Relaxed surfaces of LuInF6 (P21/m)

Miller indices refer to the conventional cell with roughly a = 5.9 Å, b = 6.7 Å, c = 4.7 Å, beta = 92.0°. A slab's termination, or an adsorbate's site, needn't be the most stable one. Unless it was free, the lattice is the bulk crystal's, which may come from another functional.

A (010) slab (24 F, 4 In and 4 Lu atoms), relaxed in r2SCAN:
32
Lattice="4.7026 0 0 -0.06 5.8398 0 0 0 27.8837" pbc="T T F"
F 1.445 0.835 7.658
F 0.845 3.837 7.673
F 3.87 0.284 8.64
F 3.062 3.229 8.734
Lu 0.226 2.152 8.875
In 2.046 5.083 8.88
F 1.576 0.946 10.157
F 0.756 3.891 10.189
F 3.932 1.972 10.973
F 3.103 4.968 10.965
In 2.547 0.783 12.243
F 1.732 2.695 12.291
Lu 4.499 3.72 12.257
F 0.643 5.66 12.274
F 3.962 1.936 13.494
F 3.039 4.925 13.455
F 1.604 0.915 14.428
F 0.681 3.904 14.389
F 3.999 0.179 15.609
Lu 0.144 2.12 15.627
F 2.911 3.144 15.593
In 2.096 5.057 15.64
F 1.54 0.872 16.918
F 0.711 3.868 16.91
F 3.887 1.948 17.695
F 3.067 4.893 17.727
In 2.597 0.756 19.004
Lu 4.416 3.688 19.009
F 1.58 2.611 19.15
F 0.772 5.556 19.244
F 3.798 2.003 20.21
F 3.198 5.005 20.226

A (010) slab with CO added as an adsorbate (1 C, 48 F, 8 In, 8 Lu and 1 O atoms), relaxed in r2SCAN with the first 44 atoms held:
66
Lattice="4.6426 5.8398 0 -4.7625 5.8398 0 0 0 27.8837" pbc="T T F"
F 0.845 3.837 6.423
F -3.318 6.675 6.408
F 1.385 6.675 6.408
F 0.785 9.677 6.423
F -0.892 6.124 7.39
F 3.81 6.124 7.39
F -1.64 3.229 7.484
F -1.7 9.069 7.484
Lu 0.226 2.152 7.625
In -2.657 5.083 7.63
In 2.046 5.083 7.63
Lu 0.166 7.992 7.625
F 0.756 3.891 8.939
F -3.187 6.786 8.907
F 1.516 6.786 8.907
F 0.696 9.731 8.939
F -0.771 1.972 9.723
F -1.6 4.968 9.715
F 3.103 4.968 9.715
F -0.831 7.812 9.723
F 1.732 2.695 11.041
Lu -0.204 3.72 11.007
F -4.059 5.66 11.024
F 0.643 5.66 11.024
In -2.216 6.623 10.993
In 2.487 6.623 10.993
F 1.672 8.535 11.041
Lu -0.264 9.56 11.007
F -0.741 1.936 12.244
F -1.664 4.925 12.205
F 3.039 4.925 12.205
F -0.801 7.776 12.244
F 0.681 3.904 13.139
F 0.621 9.744 13.139
F -3.159 6.754 13.178
F 1.544 6.754 13.178
F -1.792 3.144 14.343
F -1.852 8.984 14.343
Lu 0.144 2.12 14.377
In -2.607 5.057 14.39
In 2.096 5.057 14.39
F -0.763 6.019 14.359
F 3.939 6.019 14.359
Lu 0.084 7.96 14.377
F 0.709 3.868 15.665
F -3.203 6.736 15.658
F 1.482 6.692 15.667
F 0.657 9.719 15.658
F -0.8 1.939 16.443
F -1.638 4.902 16.469
F 3.078 4.872 16.501
F -0.864 7.812 16.459
In -2.178 6.614 17.718
In 2.547 6.572 17.735
Lu -0.299 3.687 17.751
F 1.545 8.423 17.816
Lu -0.308 9.531 17.826
F 1.562 2.622 17.926
F -3.979 5.631 17.939
F 0.758 5.551 18.009
F -0.939 2.018 18.972
F -1.566 4.993 18.959
F 3.174 5.018 19.005
F -0.982 7.801 18.968
C 0.71 9.703 20.259
O 1.095 9.769 21.31

A (010) slab with CO added as an adsorbate (1 C, 48 F, 8 In, 8 Lu and 1 O atoms), relaxed in r2SCAN with the first 44 atoms held:
66
Lattice="4.6426 5.8398 0 -4.7625 5.8398 0 0 0 27.8837" pbc="T T F"
F 0.845 3.837 6.423
F -3.318 6.675 6.408
F 1.385 6.675 6.408
F 0.785 9.677 6.423
F -0.892 6.124 7.39
F 3.81 6.124 7.39
F -1.64 3.229 7.484
F -1.7 9.069 7.484
Lu 0.226 2.152 7.625
In -2.657 5.083 7.63
In 2.046 5.083 7.63
Lu 0.166 7.992 7.625
F 0.756 3.891 8.939
F -3.187 6.786 8.907
F 1.516 6.786 8.907
F 0.696 9.731 8.939
F -0.771 1.972 9.723
F -1.6 4.968 9.715
F 3.103 4.968 9.715
F -0.831 7.812 9.723
F 1.732 2.695 11.041
Lu -0.204 3.72 11.007
F -4.059 5.66 11.024
F 0.643 5.66 11.024
In -2.216 6.623 10.993
In 2.487 6.623 10.993
F 1.672 8.535 11.041
Lu -0.264 9.56 11.007
F -0.741 1.936 12.244
F -1.664 4.925 12.205
F 3.039 4.925 12.205
F -0.801 7.776 12.244
F 0.681 3.904 13.139
F 0.621 9.744 13.139
F -3.159 6.754 13.178
F 1.544 6.754 13.178
F -1.792 3.144 14.343
F -1.852 8.984 14.343
Lu 0.144 2.12 14.377
In -2.607 5.057 14.39
In 2.096 5.057 14.39
F -0.763 6.019 14.359
F 3.939 6.019 14.359
Lu 0.084 7.96 14.377
F 0.711 3.849 15.659
F -3.219 6.715 15.673
F 1.471 6.716 15.658
F 0.64 9.723 15.652
F -0.868 7.795 16.443
F -0.824 1.917 16.463
F -1.646 4.892 16.472
F 3.066 4.926 16.506
Lu -0.296 3.663 17.73
In -2.149 6.601 17.743
Lu -0.331 9.547 17.733
F 1.597 2.61 17.908
F 0.762 5.518 17.909
In 2.512 6.604 17.852
F 1.576 8.517 17.868
F -3.908 5.558 18.024
F -0.913 7.842 18.949
F -0.848 2.012 18.991
F -1.469 5.018 18.977
F 3.222 4.963 19.005
C 1.491 6.841 20.303
O 1.134 6.895 21.366

A (010) slab with CO added as an adsorbate (1 C, 48 F, 8 In, 8 Lu and 1 O atoms), relaxed in r2SCAN with the first 44 atoms held:
66
Lattice="4.6426 5.8398 0 -4.7625 5.8398 0 0 0 27.8837" pbc="T T F"
F 0.845 3.837 6.423
F -3.318 6.675 6.408
F 1.385 6.675 6.408
F 0.785 9.677 6.423
F -0.892 6.124 7.39
F 3.81 6.124 7.39
F -1.64 3.229 7.484
F -1.7 9.069 7.484
Lu 0.226 2.152 7.625
In -2.657 5.083 7.63
In 2.046 5.083 7.63
Lu 0.166 7.992 7.625
F 0.756 3.891 8.939
F -3.187 6.786 8.907
F 1.516 6.786 8.907
F 0.696 9.731 8.939
F -0.771 1.972 9.723
F -1.6 4.968 9.715
F 3.103 4.968 9.715
F -0.831 7.812 9.723
F 1.732 2.695 11.041
Lu -0.204 3.72 11.007
F -4.059 5.66 11.024
F 0.643 5.66 11.024
In -2.216 6.623 10.993
In 2.487 6.623 10.993
F 1.672 8.535 11.041
Lu -0.264 9.56 11.007
F -0.741 1.936 12.244
F -1.664 4.925 12.205
F 3.039 4.925 12.205
F -0.801 7.776 12.244
F 0.681 3.904 13.139
F 0.621 9.744 13.139
F -3.159 6.754 13.178
F 1.544 6.754 13.178
F -1.792 3.144 14.343
F -1.852 8.984 14.343
Lu 0.144 2.12 14.377
In -2.607 5.057 14.39
In 2.096 5.057 14.39
F -0.763 6.019 14.359
F 3.939 6.019 14.359
Lu 0.084 7.96 14.377
F 0.715 3.874 15.661
F -3.22 6.701 15.666
F 1.491 6.724 15.663
F 0.65 9.709 15.662
F -0.866 7.784 16.443
F -0.808 1.966 16.453
F -1.625 4.879 16.491
F 3.066 4.896 16.472
In -2.159 6.585 17.74
In 2.531 6.604 17.73
Lu -0.267 3.689 17.805
Lu -0.35 9.528 17.753
F 1.59 2.594 17.854
F 1.51 8.456 17.912
F -3.939 5.556 17.995
F 0.749 5.593 17.967
F -0.92 1.974 18.963
F -1.525 5.016 18.989
F 3.174 5 18.967
F -0.985 7.854 18.967
O 0.731 3.834 20.278
C 1.234 3.905 21.286
